Relaxed point defects in FeP4 (P21/c)

Each is one defect in a periodic cell, named by the atoms that it adds and removes. Nearby atoms may have rearranged, and its site needn't be the most stable one. Unless it was free, the lattice is the bulk crystal's, which may come from another functional.

One interstitial P atom (Fe24P97, charge +1), loosely relaxed in r2SCAN:
121
Lattice="7.8293 0 6.8511 10.6312 0 -6.8582 0 13.6413 0" pbc="T T T"
Fe 9.799 9.12 -6.045
P 10.103 3.733 -5.938
P 11.571 12.088 -5.524
P 9.378 0.702 -5.167
P 11.185 7.54 -5.144
P 8.985 5.259 -4.779
P 8.536 8.265 -4.436
P 13.151 8.274 -4.437
P 10.458 10.553 -4.372
Fe 10.762 2.287 -4.272
P 8.329 12.829 -3.956
P 12.937 12.861 -3.924
P 7.638 3.806 -3.661
P 12.262 3.808 -3.671
Fe 5.322 6.804 -3.427
Fe 9.933 6.8 -3.438
P 7.61 9.79 -3.223
P 12.221 9.797 -3.223
P 6.917 0.683 -3.021
P 11.539 0.738 -2.962
P 9.418 3.018 -2.58
Fe 4.485 11.313 -2.625
Fe 9.106 11.298 -2.633
Fe 13.715 11.311 -2.626
P 4.815 3.029 -2.491
P 14.022 3.051 -2.514
P 11.343 5.351 -2.469
P 6.719 5.336 -2.429
P 6.266 8.349 -2.091
P 10.878 8.349 -2.097
P 15.486 8.353 -2.098
P 4.066 6.102 -1.709
P 8.685 6.06 -1.723
P 13.289 6.078 -1.719
P 5.867 12.879 -1.737
P 10.491 12.876 -1.734
P 15.106 12.885 -1.727
P 8.263 1.444 -1.44
P 12.938 1.5 -1.372
P 3.674 1.518 -1.35
P 7.828 12.141 -1.033
P 3.214 12.161 -1.022
P 12.452 12.155 -1.016
P 17.068 12.161 -1.016
Fe 10.12 4.436 -0.917
P 5.139 9.873 -0.936
P 9.758 9.869 -0.942
P 14.365 9.869 -0.944
Fe 5.442 4.493 -0.814
Fe 14.662 4.491 -0.81
P 3.012 7.587 -0.476
P 7.644 7.564 -0.489
P 12.23 7.565 -0.495
P 16.831 7.575 -0.473
P 6.811 2.876 -0.328
P 11.62 2.946 -0.268
P 2.322 2.972 -0.225
P 16.165 2.971 -0.228
Fe 4.601 13.612 -0.015
Fe 9.222 13.583 -0.033
Fe 13.856 13.611 -0.02
P 6.905 10.633 0.204
P 11.527 10.627 0.201
P 16.136 10.628 0.193
P 2.287 10.651 0.213
P 8.821 3.071 0.396
P 10.81 6.021 0.502
P 15.432 6.047 0.49
P 1.605 6.053 0.49
P 6.199 6.067 0.475
Fe 3.785 9.134 0.816
Fe 8.401 9.124 0.811
Fe 13.018 9.117 0.806
P 4.085 3.739 0.92
P 13.339 3.727 0.919
P 1.397 1.441 0.984
P 5.977 1.405 0.991
P 10.655 1.418 0.952
P 15.245 1.434 0.982
P 5.551 12.079 1.328
P 10.176 12.064 1.32
P 14.794 12.062 1.311
P 3.353 0.706 1.695
P 7.959 0.689 1.674
P 12.606 0.7 1.694
P 9.154 4.563 1.724
P 14.396 7.538 1.715
P 5.155 7.57 1.707
P 9.774 7.565 1.742
P 2.978 5.262 2.079
P 12.239 5.255 2.081
P 7.35 5.448 2.274
P 7.122 8.327 2.425
P 11.754 8.272 2.425
P 4.428 10.571 2.493
P 9.06 10.558 2.492
P 13.673 10.553 2.483
Fe 4.742 2.299 2.599
Fe 9.364 2.342 2.583
Fe 13.971 2.288 2.588
P 6.92 12.86 2.936
P 11.546 12.854 2.916
P 6.193 3.805 3.248
P 10.907 3.831 3.249
Fe 3.922 6.805 3.421
Fe 8.481 6.901 3.505
P 6.186 9.825 3.64
P 10.83 9.805 3.639
P 5.519 0.742 3.901
P 10.141 0.737 3.89
Fe 7.701 11.319 4.232
P 7.995 3.068 4.362
P 5.284 5.342 4.47
P 9.927 5.377 4.459
P 9.481 8.39 4.788
P 9.079 12.894 5.127
P 7.256 6.097 5.185
P 6.888 1.517 5.503
P 8.351 9.889 5.93
Fe 8.655 4.501 6.037
Fe 7.831 13.625 6.835

One interstitial P atom (Fe24P97, charge +3), loosely relaxed in r2SCAN:
121
Lattice="7.8293 0 6.8511 10.6312 0 -6.8582 0 13.6413 0" pbc="T T T"
Fe 10.642 13.633 -6.842
Fe 9.82 9.129 -6.053
P 10.115 3.751 -5.923
P 11.576 12.109 -5.498
P 11.21 7.557 -5.167
P 9.371 0.727 -5.145
P 8.993 5.268 -4.783
P 8.533 8.269 -4.467
P 13.174 8.281 -4.424
P 10.456 10.564 -4.369
Fe 10.759 2.304 -4.247
P 8.317 12.874 -3.928
P 12.939 12.889 -3.903
P 7.65 3.802 -3.671
P 12.249 3.81 -3.644
Fe 9.937 6.817 -3.45
Fe 14.542 6.807 -3.424
P 7.588 9.785 -3.254
P 12.222 9.822 -3.219
P 6.908 0.762 -2.956
P 11.53 0.756 -2.95
Fe 4.475 11.322 -2.651
Fe 9.086 11.306 -2.619
Fe 13.718 11.32 -2.614
P 4.79 3.057 -2.513
P 9.405 3.053 -2.519
P 14.015 3.06 -2.497
P 6.704 5.31 -2.465
P 11.321 5.344 -2.444
P 6.241 8.21 -2.264
P 10.872 8.343 -2.108
P 15.471 8.35 -2.064
P 8.687 6.045 -1.766
P 4.086 6.055 -1.756
P 13.28 6.067 -1.717
P 5.848 12.912 -1.714
P 10.482 12.906 -1.719
P 15.104 12.914 -1.695
P 8.284 1.545 -1.356
P 12.895 1.525 -1.35
P 3.673 1.547 -1.341
P 4.976 9.689 -1.324
P 7.846 12.248 -1.097
P 9.736 9.869 -0.967
P 3.249 12.18 -0.999
P 12.436 12.168 -1.008
P 17.067 12.182 -0.982
P 14.36 9.886 -0.924
Fe 5.45 4.493 -0.828
Fe 10.046 4.491 -0.842
Fe 14.67 4.496 -0.825
P 7.591 7.521 -0.566
P 3.066 7.542 -0.496
P 12.231 7.565 -0.505
P 16.868 7.57 -0.493
P 2.325 2.984 -0.213
P 6.94 2.982 -0.222
P 11.544 2.967 -0.24
P 16.172 2.993 -0.204
Fe 4.623 0.001 0.024
Fe 9.223 0.005 -0.011
Fe 13.832 13.624 -0.003
P 11.502 10.632 0.203
P 16.138 10.646 0.214
P 2.331 10.667 0.237
P 6.086 9.53 0.41
P 1.623 6.045 0.493
P 6.24 6.006 0.478
P 10.812 6.037 0.451
P 15.46 6.041 0.461
P 7.26 11.221 0.644
Fe 3.964 9.125 0.817
Fe 8.252 9.126 0.803
Fe 13.002 9.123 0.789
P 4.093 3.743 0.93
P 8.713 3.734 0.916
P 13.311 3.73 0.896
P 1.394 1.461 1.005
P 6.015 1.48 1.018
P 10.619 1.46 0.999
P 15.234 1.452 0.991
P 10.174 12.101 1.329
P 14.781 12.097 1.326
P 5.505 12.297 1.492
P 7.969 0.749 1.731
P 12.581 0.729 1.696
P 3.354 0.752 1.731
P 9.76 7.518 1.706
P 14.399 7.522 1.659
P 5.195 7.425 1.794
P 12.175 5.23 2.039
P 2.963 5.247 2.096
P 7.608 5.244 2.094
P 11.74 8.259 2.376
P 7.14 8.234 2.536
P 9.028 10.595 2.527
P 13.658 10.569 2.454
Fe 4.744 2.321 2.623
Fe 9.355 2.31 2.614
Fe 13.965 2.304 2.594
P 4.455 10.62 2.564
P 11.523 12.893 2.926
P 6.906 12.984 3.069
P 6.242 3.824 3.221
P 10.847 3.811 3.197
Fe 13.143 6.743 3.339
Fe 8.547 6.816 3.442
P 10.807 9.784 3.6
P 6.206 9.814 3.701
P 10.13 0.761 3.915
P 5.516 0.818 3.985
Fe 7.712 11.33 4.27
P 8.008 3.065 4.366
P 5.314 5.344 4.439
P 9.936 5.338 4.43
P 9.504 8.362 4.787
P 7.282 6.08 5.146
P 9.099 12.91 5.167
P 6.887 1.567 5.554
P 8.381 9.884 5.949
Fe 8.669 4.507 6.04

One interstitial P atom (Fe24P97, charge -1), loosely relaxed in r2SCAN:
121
Lattice="7.8293 0 6.8511 10.6312 0 -6.8582 0 13.6413 0" pbc="T T T"
Fe 10.607 13.586 -6.837
Fe 9.812 9.106 -6.059
P 10.095 3.74 -5.934
P 11.565 12.061 -5.511
P 11.199 7.537 -5.162
P 9.36 0.705 -5.142
P 8.99 5.265 -4.775
P 8.54 8.279 -4.452
P 13.165 8.268 -4.449
P 10.457 10.546 -4.366
Fe 10.747 2.295 -4.257
P 12.918 12.848 -3.918
P 8.304 12.868 -3.921
P 12.227 3.816 -3.653
P 7.641 3.82 -3.643
Fe 9.945 6.819 -3.455
P 7.606 9.834 -3.267
P 12.228 9.789 -3.228
P 11.515 0.745 -2.948
P 6.937 0.762 -2.933
Fe 4.489 11.329 -2.628
Fe 9.1 11.322 -2.63
Fe 13.714 11.3 -2.619
P 9.393 3.028 -2.501
P 13.94 3.035 -2.461
P 4.796 3.082 -2.494
P 6.72 5.373 -2.462
P 11.328 5.36 -2.457
P 6.276 8.416 -2.164
P 15.502 8.34 -2.108
P 10.876 8.359 -2.106
P 4.052 6.113 -1.757
P 8.692 6.1 -1.754
P 13.29 6.08 -1.732
P 15.097 12.843 -1.683
P 5.873 12.917 -1.719
P 10.475 12.899 -1.71
P 3.668 1.544 -1.346
P 8.255 1.536 -1.343
P 12.862 1.514 -1.325
P 5.151 9.895 -0.951
P 9.766 9.901 -0.956
P 14.375 9.861 -0.955
P 17.066 12.125 -0.998
P 3.219 12.168 -1.012
P 7.836 12.186 -1.015
P 12.445 12.166 -1.018
Fe 10.108 4.49 -0.856
Fe 5.428 4.576 -0.893
Fe 14.623 4.51 -0.765
P 7.649 7.685 -0.614
P 16.868 7.549 -0.51
P 3.022 7.58 -0.497
P 12.25 7.583 -0.514
P 2.278 2.948 -0.221
P 11.539 2.967 -0.212
P 16.152 2.961 -0.202
P 6.865 3.138 0.048
Fe 4.599 13.623 -0.011
Fe 9.235 13.614 0.012
Fe 13.835 13.621 -0.003
P 2.299 10.641 0.213
P 11.526 10.649 0.2
P 16.135 10.61 0.202
P 6.912 10.662 0.196
P 6.288 6.24 0.322
P 1.608 6.046 0.473
P 15.442 6.05 0.488
P 10.857 6.061 0.452
Fe 3.8 9.131 0.807
Fe 13.025 9.134 0.784
Fe 8.418 9.159 0.779
P 4.053 3.747 0.934
P 13.3 3.735 0.94
P 8.834 3.801 0.85
P 1.359 1.417 0.989
P 5.944 1.44 1.049
P 15.226 1.441 1.007
P 10.603 1.452 1.004
P 5.554 12.093 1.333
P 10.169 12.095 1.334
P 14.79 12.091 1.317
P 3.313 0.677 1.694
P 7.945 0.735 1.711
P 12.578 0.73 1.71
P 5.199 7.556 1.695
P 9.813 7.594 1.679
P 14.409 7.555 1.689
P 6.14 4.351 1.83
P 7.89 5.547 1.802
P 2.956 5.251 2.082
P 12.195 5.275 2.075
P 7.15 8.312 2.399
P 11.77 8.299 2.395
P 4.445 10.564 2.491
P 9.066 10.571 2.49
P 13.67 10.586 2.461
Fe 9.348 2.326 2.614
Fe 13.964 2.308 2.609
Fe 4.622 2.153 2.748
P 6.923 12.861 2.941
P 11.535 12.877 2.932
P 10.847 3.837 3.213
Fe 3.924 6.789 3.409
Fe 13.146 6.837 3.386
Fe 8.567 6.884 3.415
P 6.213 9.809 3.629
P 10.835 9.813 3.627
P 6.066 3.502 3.661
P 10.127 0.754 3.902
P 5.492 0.66 3.961
Fe 7.708 11.31 4.238
P 8.026 2.998 4.414
P 9.908 5.369 4.414
P 5.268 5.317 4.495
P 9.491 8.376 4.762
P 7.273 6.063 5.092
P 9.082 12.897 5.144
P 6.91 1.444 5.566
P 8.366 9.878 5.919
Fe 8.644 4.495 6.024

One interstitial P atom (Fe24P97, charge -3), loosely relaxed in r2SCAN:
121
Lattice="7.8293 0 6.8511 10.6312 0 -6.8582 0 13.6413 0" pbc="T T T"
Fe 9.815 9.133 -6.07
P 10.094 3.76 -5.925
P 11.619 12.096 -5.523
P 11.225 7.577 -5.167
P 9.375 0.717 -5.145
P 8.972 5.262 -4.758
P 8.558 8.273 -4.48
P 13.25 8.332 -4.488
P 10.483 10.573 -4.382
Fe 10.742 2.314 -4.238
P 8.326 12.868 -3.915
P 12.982 12.863 -3.899
P 12.24 3.822 -3.661
P 7.648 3.802 -3.637
Fe 14.506 6.718 -3.463
Fe 9.944 6.82 -3.447
P 7.637 9.789 -3.261
P 12.256 9.821 -3.232
P 11.537 0.739 -2.959
P 6.915 0.743 -2.94
Fe 4.508 11.336 -2.654
Fe 9.109 11.321 -2.617
P 9.401 3.048 -2.494
P 4.772 3.1 -2.535
P 14.01 3.065 -2.515
Fe 13.69 11.342 -2.458
P 6.712 5.335 -2.447
P 11.324 5.35 -2.438
P 6.299 8.295 -2.19
P 15.359 8.244 -2.077
P 10.91 8.361 -2.127
P 4.044 6.072 -1.766
P 8.681 6.068 -1.749
P 13.293 6.068 -1.733
P 5.858 12.919 -1.679
P 10.466 12.914 -1.703
P 15.114 12.935 -1.687
P 12.899 1.536 -1.355
P 3.644 1.615 -1.401
P 8.273 1.532 -1.343
P 5.188 9.819 -1.122
P 9.791 9.866 -0.961
P 3.263 12.245 -1.027
P 7.805 12.152 -0.971
P 12.413 12.213 -0.955
P 17.104 12.181 -1.039
Fe 5.431 4.523 -0.84
Fe 10.057 4.502 -0.834
Fe 14.666 4.482 -0.816
P 14.328 9.835 -0.838
P 2.989 7.546 -0.565
P 7.649 7.548 -0.529
P 12.246 7.574 -0.501
P 16.786 7.553 -0.488
P 2.282 3.011 -0.246
P 6.937 3.026 -0.235
P 11.547 2.981 -0.233
P 16.167 2.985 -0.208
Fe 4.576 0.185 -0.099
Fe 0.014 0.007 0.008
Fe 9.205 0.002 -0.008
Fe 13.843 0.024 0.014
P 6.981 10.451 0.1
P 16.158 10.633 0.168
P 2.362 10.663 0.159
P 11.519 10.656 0.22
P 15.476 6.024 0.489
P 1.588 6.062 0.454
P 6.22 6.062 0.472
P 10.847 6.051 0.46
Fe 3.866 9.094 0.578
Fe 8.478 9.065 0.736
Fe 13.002 9.124 0.831
P 13.32 3.735 0.916
P 4.059 3.757 0.9
P 8.698 3.769 0.91
P 1.369 1.49 0.999
P 5.998 1.525 0.965
P 10.606 1.463 0.98
P 15.242 1.457 1.01
P 10.158 12.102 1.324
P 14.807 12.095 1.317
P 5.233 10.534 1.457
P 5.097 12.607 1.637
P 12.573 0.738 1.701
P 3.329 0.779 1.684
P 7.948 0.758 1.683
P 5.169 7.543 1.701
P 9.8 7.519 1.704
P 14.409 7.521 1.69
P 2.948 5.266 2.048
P 12.2 5.263 2.047
P 7.578 5.284 2.068
P 7.155 8.311 2.422
P 11.752 8.257 2.424
P 9.058 10.582 2.453
P 13.685 10.573 2.475
Fe 4.732 2.333 2.602
Fe 9.345 2.33 2.569
Fe 13.968 2.308 2.609
P 6.903 12.916 2.895
P 11.526 12.894 2.926
P 6.226 3.827 3.203
P 10.835 3.84 3.167
Fe 8.526 6.805 3.388
Fe 13.16 6.777 3.381
P 4.518 10.157 3.423
P 10.825 9.813 3.605
P 5.531 0.765 3.903
P 10.125 0.798 3.882
P 6.52 9.747 3.97
Fe 7.821 11.423 4.179
P 7.985 3.07 4.342
P 5.288 5.335 4.418
P 9.904 5.346 4.396
P 9.455 8.365 4.723
P 7.241 6.112 5.114
P 9.123 12.962 5.129
P 6.868 1.552 5.516
P 8.383 9.923 5.892
Fe 8.627 4.515 6.018

One interstitial P atom (Fe24P97, charge +2, atomic moments summing to 1 μB), loosely relaxed in r2SCAN:
121
Lattice="7.8293 0 6.8511 10.6312 0 -6.8582 0 13.6413 0" pbc="T T T"
Fe 10.638 13.633 -6.841
Fe 9.821 9.131 -6.053
P 10.111 3.752 -5.921
P 11.579 12.108 -5.502
P 11.215 7.56 -5.168
P 9.367 0.723 -5.141
P 8.99 5.268 -4.784
P 8.536 8.271 -4.466
P 13.183 8.287 -4.432
P 10.456 10.568 -4.367
Fe 10.754 2.306 -4.245
P 8.312 12.871 -3.92
P 12.938 12.891 -3.906
P 7.646 3.793 -3.673
P 12.248 3.811 -3.645
Fe 9.94 6.813 -3.455
Fe 14.545 6.806 -3.425
P 7.588 9.785 -3.249
P 12.226 9.82 -3.222
P 6.906 0.751 -2.949
P 11.528 0.756 -2.949
Fe 4.478 11.326 -2.653
Fe 9.082 11.309 -2.609
Fe 13.717 11.323 -2.615
P 9.402 3.049 -2.518
P 4.786 3.053 -2.517
P 14.013 3.063 -2.495
P 6.704 5.299 -2.47
P 11.322 5.343 -2.444
P 6.246 8.212 -2.257
P 10.872 8.346 -2.111
P 15.477 8.355 -2.073
P 8.681 6.03 -1.775
P 4.09 6.054 -1.755
P 13.281 6.07 -1.719
P 5.843 12.913 -1.698
P 10.478 12.908 -1.716
P 15.102 12.916 -1.695
P 8.281 1.541 -1.355
P 12.894 1.525 -1.35
P 3.662 1.553 -1.348
P 4.998 9.712 -1.307
P 7.837 12.237 -1.054
P 9.729 9.861 -0.962
P 3.244 12.192 -1.009
P 12.435 12.167 -1.009
P 17.065 12.183 -0.985
P 14.362 9.886 -0.927
Fe 5.446 4.487 -0.829
Fe 10.049 4.484 -0.844
Fe 14.67 4.497 -0.824
P 7.604 7.49 -0.571
P 3.076 7.547 -0.497
P 12.23 7.564 -0.506
P 16.869 7.574 -0.495
P 2.318 2.986 -0.213
P 6.938 2.983 -0.223
P 11.546 2.967 -0.238
P 16.17 2.993 -0.201
Fe 4.59 0.036 0.01
Fe 9.226 0.017 -0.013
Fe 13.83 13.624 -0.004
P 11.501 10.632 0.199
P 16.138 10.647 0.212
P 2.34 10.672 0.228
P 6.142 9.548 0.403
P 1.628 6.049 0.492
P 6.237 6.004 0.475
P 10.825 6.024 0.457
P 15.46 6.045 0.46
P 7.244 11.274 0.738
Fe 8.299 9.033 0.785
Fe 3.98 9.13 0.814
Fe 13.003 9.12 0.788
P 4.089 3.743 0.928
P 8.712 3.735 0.915
P 13.315 3.724 0.901
P 15.233 1.448 0.993
P 1.385 1.465 1.007
P 6.004 1.487 1.015
P 10.618 1.462 0.998
P 10.167 12.096 1.322
P 14.78 12.095 1.328
P 5.467 12.335 1.487
P 12.576 0.724 1.697
P 3.342 0.765 1.727
P 7.962 0.752 1.728
P 9.778 7.487 1.711
P 14.401 7.524 1.661
P 5.201 7.432 1.791
P 12.187 5.227 2.04
P 2.966 5.25 2.095
P 7.609 5.245 2.095
P 11.745 8.252 2.385
P 7.161 8.222 2.523
P 9.004 10.578 2.486
P 13.658 10.568 2.455
Fe 4.74 2.327 2.628
Fe 9.352 2.313 2.611
Fe 13.963 2.293 2.594
P 4.455 10.632 2.555
P 11.515 12.886 2.922
P 6.89 12.991 3.067
P 6.241 3.826 3.223
P 10.849 3.812 3.195
Fe 13.151 6.742 3.34
Fe 8.554 6.801 3.458
P 10.805 9.791 3.593
P 6.214 9.814 3.682
P 10.122 0.762 3.909
P 5.515 0.825 3.989
Fe 7.701 11.332 4.27
P 8.006 3.067 4.368
P 5.315 5.346 4.441
P 9.94 5.334 4.436
P 9.512 8.363 4.783
P 7.282 6.079 5.15
P 9.09 12.91 5.159
P 6.884 1.569 5.557
P 8.385 9.886 5.941
Fe 8.668 4.508 6.047

One interstitial P atom (Fe24P97, charge -2, atomic moments summing to 0.8 μB), loosely relaxed in r2SCAN:
121
Lattice="7.8293 0 6.8511 10.6312 0 -6.8582 0 13.6413 0" pbc="T T T"
Fe 9.817 9.137 -6.067
P 10.096 3.759 -5.928
P 11.612 12.1 -5.518
P 11.222 7.576 -5.167
P 9.375 0.716 -5.143
P 8.978 5.259 -4.761
P 8.559 8.274 -4.476
P 13.23 8.326 -4.486
P 10.48 10.573 -4.374
Fe 10.74 2.316 -4.242
P 8.324 12.868 -3.907
P 12.972 12.879 -3.904
P 12.243 3.821 -3.662
P 7.648 3.801 -3.64
Fe 9.946 6.818 -3.451
P 7.632 9.787 -3.254
P 12.251 9.819 -3.224
P 11.529 0.744 -2.957
P 6.914 0.741 -2.937
Fe 4.5 11.333 -2.65
Fe 9.1 11.314 -2.601
P 9.404 3.048 -2.497
P 4.774 3.1 -2.538
P 14.014 3.065 -2.513
Fe 13.692 11.354 -2.476
P 6.714 5.332 -2.449
P 11.327 5.349 -2.442
P 6.297 8.285 -2.191
P 15.4 8.272 -2.114
P 10.905 8.358 -2.125
P 4.05 6.065 -1.764
P 8.685 6.064 -1.752
P 13.296 6.066 -1.735
P 5.85 12.92 -1.676
P 10.464 12.912 -1.7
P 15.114 12.942 -1.688
P 12.9 1.536 -1.355
P 3.64 1.62 -1.405
P 8.276 1.532 -1.344
P 5.172 9.806 -1.133
P 9.786 9.862 -0.952
P 7.79 12.152 -0.951
P 12.415 12.211 -0.958
P 17.099 12.184 -1.034
P 3.258 12.25 -1.028
P 14.343 9.854 -0.856
Fe 5.437 4.521 -0.84
Fe 10.061 4.501 -0.837
Fe 14.671 4.484 -0.819
P 2.992 7.535 -0.559
P 7.65 7.539 -0.53
P 16.798 7.55 -0.484
P 12.251 7.572 -0.507
P 2.284 3.012 -0.247
P 6.942 3.024 -0.236
P 11.549 2.978 -0.235
P 16.168 2.983 -0.208
Fe 4.569 0.194 -0.101
Fe 0.014 0.005 0.007
Fe 13.843 0.019 0.014
Fe 9.204 13.637 -0.004
P 6.964 10.429 0.113
P 16.158 10.643 0.176
P 2.353 10.673 0.163
P 11.521 10.652 0.219
P 10.849 6.048 0.457
P 15.473 6.025 0.49
P 1.589 6.056 0.458
P 6.224 6.059 0.471
Fe 3.849 9.097 0.593
Fe 8.465 9.059 0.748
Fe 13.012 9.12 0.821
P 13.321 3.731 0.913
P 4.063 3.758 0.898
P 8.703 3.766 0.906
P 1.363 1.494 0.994
P 5.998 1.529 0.966
P 10.607 1.46 0.979
P 15.242 1.455 1.009
P 10.16 12.097 1.328
P 14.806 12.097 1.323
P 5.191 10.583 1.409
P 5.091 12.644 1.641
P 12.575 0.738 1.701
P 3.319 0.793 1.682
P 7.949 0.757 1.687
P 5.171 7.542 1.698
P 9.805 7.512 1.707
P 14.411 7.523 1.69
P 12.202 5.259 2.045
P 2.954 5.262 2.055
P 7.582 5.276 2.07
P 7.155 8.288 2.426
P 11.758 8.256 2.418
P 9.061 10.574 2.46
P 13.684 10.571 2.475
Fe 4.733 2.335 2.602
Fe 9.345 2.329 2.567
Fe 13.97 2.305 2.608
P 6.906 12.914 2.905
P 11.526 12.894 2.926
P 6.23 3.825 3.204
P 10.838 3.838 3.164
Fe 3.889 6.736 3.399
Fe 8.528 6.803 3.398
Fe 13.16 6.776 3.38
P 4.533 10.198 3.384
P 10.826 9.806 3.604
P 5.534 0.771 3.907
P 10.123 0.799 3.879
P 6.5 9.737 3.954
Fe 7.814 11.395 4.2
P 7.991 3.069 4.343
P 5.294 5.338 4.416
P 9.909 5.343 4.397
P 9.462 8.361 4.729
P 7.246 6.102 5.123
P 9.118 12.961 5.126
P 6.871 1.553 5.517
P 8.393 9.92 5.905
Fe 8.635 4.515 6.019

Fe in place of one P atom (Fe25P95, charge +1, atomic moments summing to 4 μB), loosely relaxed in r2SCAN:
120
Lattice="7.8293 0 6.8511 10.6312 0 -6.8582 0 13.6413 0" pbc="T T T"
Fe 9.81 9.11 -6.036
P 10.086 3.738 -5.928
P 11.583 12.073 -5.541
P 9.384 0.713 -5.146
P 11.185 7.525 -5.127
P 8.979 5.263 -4.764
P 8.542 8.277 -4.423
P 13.153 8.269 -4.434
P 10.467 10.56 -4.359
Fe 10.754 2.299 -4.247
P 12.93 12.837 -3.944
P 8.342 12.868 -3.901
P 7.651 3.837 -3.616
P 12.242 3.802 -3.64
Fe 5.296 6.836 -3.402
Fe 9.918 6.803 -3.414
Fe 14.543 6.801 -3.421
P 7.624 9.81 -3.194
P 12.228 9.795 -3.213
P 11.571 0.716 -2.982
P 6.935 0.757 -2.942
Fe 4.512 11.347 -2.622
Fe 9.123 11.336 -2.583
Fe 13.722 11.31 -2.62
P 14.012 3.016 -2.514
P 4.775 3.066 -2.506
P 9.422 3.064 -2.468
P 11.326 5.321 -2.387
P 6.693 5.369 -2.416
P 6.259 8.378 -2.075
P 10.873 8.357 -2.079
P 15.489 8.356 -2.089
P 4.038 6.089 -1.713
P 8.65 6.112 -1.714
P 13.281 6.096 -1.713
P 5.888 12.919 -1.703
P 10.505 12.92 -1.703
P 15.122 12.873 -1.716
P 12.963 1.402 -1.423
P 3.654 1.536 -1.363
P 8.279 1.569 -1.339
P 3.223 12.175 -1.02
P 7.862 12.202 -0.987
P 12.468 12.164 -1
P 17.08 12.155 -1.014
P 5.149 9.907 -0.93
P 9.764 9.887 -0.915
P 14.378 9.88 -0.928
Fe 5.415 4.509 -0.82
Fe 9.985 4.547 -0.751
Fe 14.586 4.47 -0.791
Fe 11.879 3.247 -0.559
P 3 7.578 -0.484
P 7.615 7.592 -0.474
P 12.236 7.579 -0.467
P 16.846 7.567 -0.484
P 2.306 2.979 -0.22
P 6.904 2.997 -0.227
P 16.145 2.958 -0.224
Fe 4.609 0 -0.016
Fe 9.264 0.114 0.036
Fe 13.896 13.592 0.002
P 2.297 10.638 0.197
P 16.154 10.632 0.215
P 6.923 10.666 0.226
P 11.531 10.657 0.222
P 1.592 6.045 0.486
P 6.203 6.056 0.485
P 10.825 6.062 0.516
P 15.42 6.05 0.499
P 10.765 1.698 0.804
Fe 3.793 9.127 0.815
Fe 8.41 9.139 0.824
Fe 13.025 9.132 0.825
P 4.071 3.744 0.927
P 8.661 3.769 0.91
P 15.245 1.437 1.006
P 1.385 1.45 0.996
P 5.975 1.464 0.98
P 13.379 3.803 1.051
P 5.546 12.094 1.336
P 10.2 12.138 1.346
P 14.813 12.08 1.345
P 12.611 0.787 1.64
P 3.345 0.71 1.698
P 7.909 0.727 1.702
P 5.166 7.543 1.722
P 14.391 7.549 1.737
P 9.785 7.559 1.734
P 2.957 5.265 2.093
P 7.556 5.275 2.099
P 12.2 5.321 2.128
P 7.134 8.281 2.425
P 11.749 8.301 2.433
Fe 9.348 2.271 2.498
P 4.439 10.56 2.497
P 9.067 10.591 2.489
P 13.692 10.569 2.505
Fe 4.732 2.303 2.593
Fe 13.991 2.33 2.615
P 6.91 12.859 2.944
P 11.571 12.922 2.907
P 6.216 3.808 3.211
P 10.841 3.834 3.186
Fe 8.517 6.81 3.428
P 6.21 9.804 3.641
P 10.829 9.831 3.64
P 5.513 0.745 3.902
P 10.137 0.746 3.865
Fe 7.711 11.318 4.233
P 7.991 3.052 4.356
P 9.903 5.342 4.43
P 5.285 5.326 4.453
P 9.471 8.362 4.758
P 7.255 6.077 5.145
P 9.091 12.905 5.122
P 6.881 1.515 5.506
P 8.357 9.873 5.916
Fe 8.636 4.491 6.034
Fe 7.832 13.63 6.841
